Relaxed surfaces of WTa2SiTe6 (Pnma)

Miller indices refer to the conventional cell with roughly a = 6.3 Å, b = 14.3 Å, c = 11.3 Å. A slab's termination, or an adsorbate's site, needn't be the most stable one. Unless it was free, the lattice is the bulk crystal's, which may come from another functional.

A (010) slab (4 Si, 8 Ta, 24 Te and 4 W atoms), relaxed in r2SCAN+rVV10:
40
Lattice="6.2837 0 0 0 11.3422 0 0 0 25.8769" pbc="T T F"
Te 1.892 1.749 7.443
Te 5.034 3.922 7.443
Te 2.23 5.746 7.506
Te 5.364 7.79 7.464
Te 2.222 9.224 7.464
Te 5.371 11.267 7.506
Si 3.637 0.838 9.322
Ta 6.106 2.114 9.327
Ta 2.964 3.557 9.327
Si 0.495 4.834 9.322
Ta 4.369 6.076 9.333
W 1.083 7.551 9.336
W 4.225 9.463 9.336
Ta 1.228 10.937 9.333
Te 1.9 1.746 11.208
Te 5.042 3.925 11.208
Te 2.224 5.733 11.156
Te 5.36 7.785 11.211
Te 2.219 9.228 11.211
Te 5.365 11.281 11.156
Te 0.918 0.061 14.721
Te 4.065 2.114 14.666
Te 0.923 3.557 14.666
Te 4.06 5.61 14.721
Te 1.242 7.417 14.669
Te 4.384 9.597 14.669
Ta 5.056 0.405 16.544
W 2.059 1.88 16.541
W 5.201 3.792 16.541
Ta 1.914 5.266 16.544
Si 5.788 6.509 16.555
Ta 3.32 7.785 16.55
Ta 0.178 9.229 16.55
Si 2.646 10.505 16.555
Te 0.912 0.075 18.371
Te 4.062 2.119 18.413
Te 0.92 3.553 18.413
Te 4.054 5.596 18.371
Te 1.25 7.42 18.434
Te 4.392 9.594 18.434
